Relaxed surfaces of Li4Ca2Si2S3 (R-3m)

Miller indices refer to the conventional cell with roughly a = 3.9 Å, c = 46.5 Å. A slab's termination, or an adsorbate's site, needn't be the most stable one. Unless it was free, the lattice is the bulk crystal's, which may come from another functional.

A (0001) slab (2 Ca, 4 Li, 3 S and 2 Si atoms), relaxed in r2SCAN with the first 4 atoms held:
11
Lattice="3.9326 0 0 -1.9663 3.4057 0 0 0 28.9745" pbc="T T F"
Li 0 0 13.017
S 1.966 1.135 13.89
Ca 0 2.27 15.57
S 0 0 17.241
Li 0 0 7.479
Si 1.966 1.135 8.978
Si 0 0 10.014
Li 1.966 1.135 11.48
Ca 1.966 1.135 18.91
S 0 2.27 20.616
Li 0 0 21.334

A (01-15) slab (8 Ca, 16 Li, 12 S and 8 Si atoms), relaxed in r2SCAN:
44
Lattice="3.9326 0 0 1.9663 16.5048 0 0 0 28.1046" pbc="T T F"
Li 1.966 9.359 7.714
S 3.933 8.074 8.189
Ca 1.966 6.143 8.709
Si 1.966 11.857 9.014
S 3.933 4.167 9.114
Li 3.933 10.25 9.304
Li 1.966 14.465 9.395
Ca 1.966 2.248 9.717
Si 3.933 12.752 10.109
S 3.933 0.265 10.163
Li 3.933 8.037 10.636
Li 3.933 15.576 11.015
S 1.966 6.888 11.41
Si 3.933 10.97 11.835
Ca 3.933 4.912 11.88
Li 1.966 9.217 12.205
S 1.966 2.973 12.42
Li 3.933 13.326 12.708
Ca 3.933 1.019 12.929
Si 1.966 11.561 13.247
S 3.933 15.588 13.484
Li 1.966 6.922 13.831
Li 1.966 14.375 14.273
S 3.933 5.709 14.621
Si 1.966 9.736 14.857
Ca 1.966 3.773 15.175
Li 3.933 7.971 15.397
S 3.933 1.819 15.684
Li 1.966 12.08 15.899
Ca 3.933 16.385 16.224
Si 3.933 10.327 16.27
S 1.966 14.409 16.695
Li 3.933 5.721 17.09
Li 3.933 13.26 17.468
S 1.966 4.528 17.941
Si 3.933 8.545 17.996
Ca 3.933 2.544 18.387
Li 1.966 6.832 18.71
Li 3.933 11.047 18.801
S 1.966 0.626 18.99
Si 1.966 9.441 19.09
Ca 1.966 15.154 19.395
S 3.933 13.223 19.915
Li 1.966 11.939 20.39

A (01-18) slab (16 Ca, 32 Li, 24 S and 16 Si atoms), relaxed in r2SCAN:
88
Lattice="7.8651 0 0 0 17.963 0 0 0 25.7491" pbc="T T F"
Li 3.916 10.733 7.265
Li 2.003 4.094 7.725
Li 5.871 4.093 7.687
Li 0.007 9.951 7.853
S 0.001 2.77 8.031
S 3.94 2.733 8.08
Ca 1.97 0.727 8.233
Ca 5.901 0.727 8.246
Si 2.771 8.644 8.22
Si 5.077 8.652 8.187
S 0.001 16.651 8.272
S 3.935 16.655 8.279
Ca 1.944 14.639 8.547
S 3.93 12.696 8.628
Ca 5.922 14.64 8.551
S 0.002 12.472 8.654
Si 5.811 6.607 9.244
Si 2.067 6.585 9.296
Li 2.088 11.255 9.29
Li 5.775 11.262 9.269
Li 7.855 4.842 9.368
Li 3.958 4.719 9.513
Li 7.86 2.334 10.442
Li 3.942 2.269 10.514
Si 7.847 6.992 10.694
Li 5.823 8.682 10.728
Li 2.048 8.658 10.77
Si 3.966 6.813 10.855
S 1.957 0.962 10.994
S 5.914 0.957 11.022
Ca 0.001 16.896 11.13
Ca 3.937 16.892 11.119
S 1.961 14.879 11.331
S 5.909 14.883 11.336
Ca 0 12.846 11.485
Ca 3.938 12.887 11.518
S 1.981 10.859 11.737
S 5.889 10.864 11.723
Si 7.851 4.915 12.054
Li 1.944 3.069 12.249
Si 3.955 4.8 12.18
Li 5.93 3.022 12.311
Li 3.944 9.574 12.343
Li 7.861 9.572 12.272
Li 1.961 0.504 13.355
Li 5.909 0.507 13.426
Li 3.962 7.009 13.448
Li 7.84 7.056 13.387
Si 1.95 5.279 13.518
Si 5.919 5.163 13.644
S 0.016 17.177 13.974
S 3.924 17.183 13.96
Ca 1.967 15.154 14.18
Ca 5.905 15.196 14.213
S 3.944 13.163 14.366
S 7.862 13.158 14.362
Ca 1.969 11.149 14.579
Ca 5.904 11.146 14.568
S 3.948 9.116 14.703
S 7.857 9.121 14.675
Si 1.939 3.265 14.842
Li 3.857 1.42 14.928
Li 0.082 1.396 14.969
Si 5.923 3.086 15.004
Li 1.963 7.809 15.184
Li 5.911 7.745 15.256
Li 1.947 5.359 16.184
Li 5.915 5.236 16.329
Si 3.838 3.493 16.401
Li 0.13 16.779 16.429
Li 3.817 16.787 16.408
Si 0.094 3.471 16.454
S 5.903 15.569 17.044
Ca 7.848 13.401 17.146
S 1.975 15.345 17.07
Ca 3.961 13.402 17.15
S 1.97 11.386 17.419
S 5.904 11.391 17.426
Si 0.829 1.426 17.51
Si 3.134 1.434 17.478
Ca 0.004 9.352 17.452
Ca 3.935 9.352 17.464
S 1.966 7.346 17.618
S 5.904 7.309 17.667
Li 5.898 0.128 17.844
Li 0.034 5.985 18.011
Li 3.902 5.985 17.972
Li 1.989 17.308 18.433

A (0 1 -1 11) slab (8 Ca, 16 Li, 12 S and 8 Si atoms), relaxed in r2SCAN:
44
Lattice="3.9326 0 0 1.9663 19.903 0 0 0 24.5785" pbc="T T F"
Li 3.933 10.531 7.496
Si 1.966 11.997 7.952
S 3.933 18.542 7.988
Ca 3.933 0.582 8.171
S 1.966 2.588 8.238
Li 1.966 17.249 8.24
Li 3.933 7.773 8.439
Ca 3.933 4.516 8.464
S 1.966 6.533 8.554
Si 3.933 12.453 9.278
Li 1.966 14.173 9.294
Li 1.966 8.448 10.091
Si 3.933 10.217 10.253
S 1.966 16.188 10.552
Ca 3.933 18.257 10.756
Li 1.966 5.79 10.874
S 3.933 0.382 10.988
Li 3.933 14.832 11.029
Ca 1.966 2.368 11.098
S 3.933 4.395 11.251
Si 1.966 10.323 11.795
Li 3.933 12.142 11.89
Li 3.933 6.296 12.688
Si 1.966 8.115 12.784
S 3.933 14.043 13.328
Li 3.933 3.606 13.55
Ca 1.966 16.069 13.481
S 3.933 18.056 13.59
Li 1.966 12.648 13.704
Ca 3.933 0.181 13.823
S 1.966 2.25 14.026
Si 3.933 8.221 14.326
Li 1.966 9.99 14.487
Li 1.966 4.265 15.285
Si 3.933 5.985 15.3
S 1.966 11.905 16.024
Li 3.933 10.665 16.14
Ca 3.933 13.922 16.114
Li 1.966 1.189 16.338
S 1.966 15.85 16.341
Ca 3.933 17.856 16.408
Si 1.966 6.441 16.627
S 1.966 19.799 16.59
Li 3.933 7.907 17.083
